Relaxed surfaces of CsRbWMo2Tc3Sb3Se3 (P21/m)

Miller indices refer to the conventional cell with roughly a = 9.6 Å, b = 4.5 Å, c = 17.0 Å, beta = 89.3°. A slab's termination, or an adsorbate's site, needn't be the most stable one. Unless it was free, the lattice is the bulk crystal's, which may come from another functional.

A (013) slab (6 Cs, 12 Mo, 6 Rb, 18 Sb, 18 Se, 18 Tc and 6 W atoms), relaxed in r2SCAN+rVV10 with the first 38 atoms held:
84
Lattice="9.6406 0 0 0.1775 21.6569 0 0 0 29.8231" pbc="T T F"
Mo 1 21.441 12.853
Sb 3.45 3.613 13.027
Sb 4.145 10.754 12.964
Se 5.43 14.455 13.037
Cs 7.185 3.772 13.152
Cs 2.455 7.385 13.156
Sb 5.496 0.403 13.344
Sb 6.19 7.544 13.281
Se 4.388 18.359 13.271
Mo 8.818 11.372 13.455
Tc 2.915 1.054 13.86
Mo 1.93 19.094 13.854
W 6.367 12.136 14.061
Tc 8.272 8.91 14.366
Se 9.165 19.883 14.48
Sb 0.503 1.99 14.603
Se 1.387 16.587 14.729
Rb 2.448 13.249 14.944
Rb 7.37 16.776 14.879
Tc 4.014 20.358 14.857
Tc 5.804 9.667 14.966
Se 8.432 13.437 15.094
Sb 9.137 6.377 15.22
Se 0.653 10.142 15.343
Tc 1.546 21.114 15.457
W 3.451 17.889 15.762
Tc 6.726 7.314 15.963
Mo 7.888 10.931 15.969
Mo 1 18.652 16.368
Sb 3.45 0.824 16.542
Sb 4.145 7.964 16.479
Se 5.43 11.665 16.552
Cs 7.185 0.982 16.667
Cs 2.455 4.596 16.671
Sb 6.19 4.754 16.796
Se 4.388 15.57 16.786
Sb 5.673 19.271 16.859
Mo 8.818 8.583 16.97
Sb 8.896 11.92 8.119
Tc 6.639 12.916 9.102
Cs 2.39 10.509 9.432
Sb 4.155 13.806 9.464
Sb 6.104 10.284 9.838
Se 4.349 21.2 9.805
Mo 8.67 14.025 9.932
Mo 1.818 0.259 10.452
W 6.422 14.837 10.584
Tc 8.241 11.674 10.843
Se 9.082 1.015 10.982
Rb 7.414 19.659 11.135
Se 1.402 19.396 11.231
Tc 3.746 1.439 11.416
Se 8.436 16.18 11.427
Tc 5.725 12.484 11.456
Rb 2.327 16.092 11.455
Sb 9.157 9.166 11.707
Se 0.629 12.893 11.79
Tc 1.453 2.136 11.987
W 3.5 20.668 12.196
Tc 6.733 10.075 12.473
Mo 7.889 13.747 12.457
Mo 1.929 16.277 17.366
Tc 3.086 19.95 17.35
W 6.318 9.357 17.627
Tc 8.188 6.232 17.836
Se 9.189 17.132 18.034
Sb 0.661 20.859 18.116
Tc 5.895 6.929 18.407
Se 1.382 13.845 18.397
Rb 7.491 13.932 18.368
Tc 4.093 17.54 18.367
Se 8.416 10.628 18.592
Rb 2.404 10.365 18.688
Se 0.559 7.352 18.841
Tc 1.577 18.35 18.98
W 3.396 15.188 19.239
Mo 7.823 8.108 19.371
Mo 1.148 15.999 19.891
Se 5.469 8.825 20.019
Sb 3.714 19.74 19.985
Sb 5.663 16.219 20.359
Cs 7.428 19.515 20.391
Tc 3.179 17.108 20.722
Sb 0.923 18.104 21.704

A (013) slab (6 Cs, 12 Mo, 6 Rb, 18 Sb, 18 Se, 18 Tc and 6 W atoms), relaxed in r2SCAN+rVV10 with the first 38 atoms held:
84
Lattice="9.6406 0 0 0.1775 21.6569 0 0 0 29.8231" pbc="T T F"
Mo 1 21.441 12.853
Sb 3.45 3.613 13.027
Sb 4.145 10.754 12.964
Se 5.43 14.455 13.037
Cs 7.185 3.772 13.152
Cs 2.455 7.385 13.156
Sb 5.496 0.403 13.344
Sb 6.19 7.544 13.281
Se 4.388 18.359 13.271
Mo 8.818 11.372 13.455
Tc 2.915 1.054 13.86
Mo 1.93 19.094 13.854
W 6.367 12.136 14.061
Tc 8.272 8.91 14.366
Se 9.165 19.883 14.48
Sb 0.503 1.99 14.603
Se 1.387 16.587 14.729
Rb 2.448 13.249 14.944
Rb 7.37 16.776 14.879
Tc 4.014 20.358 14.857
Tc 5.804 9.667 14.966
Se 8.432 13.437 15.094
Sb 9.137 6.377 15.22
Se 0.653 10.142 15.343
Tc 1.546 21.114 15.457
W 3.451 17.889 15.762
Tc 6.726 7.314 15.963
Mo 7.888 10.931 15.969
Mo 1 18.652 16.368
Sb 3.45 0.824 16.542
Sb 4.145 7.964 16.479
Se 5.43 11.665 16.552
Cs 7.185 0.982 16.667
Cs 2.455 4.596 16.671
Sb 6.19 4.754 16.796
Se 4.388 15.57 16.786
Sb 5.673 19.271 16.859
Mo 8.818 8.583 16.97
Sb 8.982 12.004 8.13
Tc 6.685 12.925 9.095
Cs 2.415 10.486 9.449
Sb 4.182 13.783 9.435
Sb 6.148 10.29 9.827
Se 4.349 21.196 9.808
Mo 8.689 14.061 9.955
Mo 1.818 0.259 10.454
W 6.42 14.837 10.585
Tc 8.261 11.684 10.833
Se 9.082 1.021 10.982
Rb 7.412 19.657 11.129
Se 1.4 19.398 11.23
Tc 3.748 1.435 11.419
Tc 5.743 12.481 11.449
Rb 2.34 16.075 11.45
Se 8.42 16.199 11.453
Sb 9.15 9.159 11.703
Se 0.637 12.905 11.811
Tc 1.455 2.138 11.988
W 3.495 20.662 12.2
Tc 6.729 10.075 12.471
Mo 7.892 13.754 12.46
Mo 1.926 16.27 17.363
Tc 3.089 19.949 17.352
W 6.323 9.363 17.623
Tc 8.185 6.23 17.835
Se 9.181 17.119 18.012
Sb 0.668 20.866 18.12
Tc 5.893 6.932 18.404
Se 1.398 13.826 18.371
Rb 7.478 13.949 18.373
Tc 4.075 17.544 18.374
Se 8.418 10.626 18.593
Rb 2.406 10.367 18.694
Se 0.558 7.346 18.841
Tc 1.557 18.34 18.99
W 3.398 15.187 19.238
Mo 7.823 8.108 19.369
Mo 1.129 15.964 19.868
Se 5.469 8.828 20.015
Sb 3.67 19.735 19.997
Sb 5.636 16.242 20.388
Cs 7.403 19.539 20.375
Tc 3.133 17.1 20.728
Sb 0.836 18.021 21.693
